Relaxed surfaces of LiAgF6 (P-31c)

Miller indices refer to the conventional cell with roughly a = 5.1 Å, c = 8.8 Å. A slab's termination, or an adsorbate's site, needn't be the most stable one. Unless it was free, the lattice is the bulk crystal's, which may come from another functional.

A (0001) slab (4 Ag, 24 F and 4 Li atoms), relaxed in r2SCAN+rVV10:
32
Lattice="5.1119 0 0 -2.556 4.4271 0 0 0 29.4834" pbc="T T F"
F -0.744 1.561 7.185
F 1.576 3.002 7.185
F -0.832 4.291 7.185
Li 0 0 8.216
Ag 0 2.951 8.232
F 0.734 1.548 9.271
F -1.583 3.017 9.271
F 0.848 4.289 9.271
F 1.714 0.134 11.532
F 4.139 1.418 11.532
F 1.815 2.876 11.532
Li 0 0 12.572
Ag 2.556 1.476 12.572
F 3.399 0.134 13.612
F 0.973 1.417 13.612
F 3.297 2.876 13.612
F -0.741 1.551 15.872
F 1.583 3.01 15.872
F -0.843 4.293 15.872
Li 0 0 16.912
Ag 0 2.951 16.911
F 0.741 1.551 17.951
F -1.583 3.009 17.951
F 0.842 4.294 17.951
F 1.708 0.138 20.212
F 4.139 1.41 20.212
F 1.821 2.879 20.212
Li 0 0 21.267
Ag 2.556 1.476 21.251
F 3.388 0.136 22.298
F 0.98 1.425 22.298
F 3.3 2.866 22.298

A (0001) slab (6 Ag, 36 F and 6 Li atoms), relaxed in r2SCAN+rVV10 with the first 16 atoms held:
48
Lattice="5.1119 0 0 -2.556 4.4271 0 0 0 38.1528" pbc="T T F"
F -0.741 1.551 15.869
F 1.584 3.01 15.869
F -0.842 4.293 15.869
Li 0 0 16.909
Ag 0 2.951 16.909
F 0.741 1.551 17.949
F -1.584 3.01 17.949
F 0.842 4.293 17.949
F 1.714 0.134 20.204
F 4.139 1.417 20.204
F 1.815 2.876 20.204
Li 0 0 21.244
Ag 2.556 1.476 21.244
F 3.398 0.134 22.283
F 0.972 1.417 22.283
F 3.297 2.876 22.283
F -0.744 1.561 7.185
F 1.576 3.002 7.185
F -0.832 4.291 7.185
Li 0 0 8.216
Ag 0 2.951 8.232
F 0.734 1.548 9.271
F -1.583 3.017 9.271
F 0.848 4.289 9.271
F 1.714 0.134 11.532
F 4.139 1.418 11.532
F 1.815 2.876 11.532
Li 0 0 12.572
Ag 2.556 1.476 12.572
F 3.399 0.134 13.612
F 0.973 1.417 13.612
F 3.297 2.876 13.612
F -0.741 1.551 24.541
F 1.583 3.01 24.541
F -0.843 4.293 24.541
Li 0 0 25.581
Ag 0 2.951 25.581
F 0.741 1.551 26.62
F -1.583 3.009 26.62
F 0.842 4.294 26.62
F 1.708 0.138 28.882
F 4.139 1.41 28.882
F 1.821 2.879 28.882
Li 0 0 29.936
Ag 2.556 1.476 29.921
F 3.388 0.136 30.967
F 0.98 1.425 30.967
F 3.3 2.866 30.967
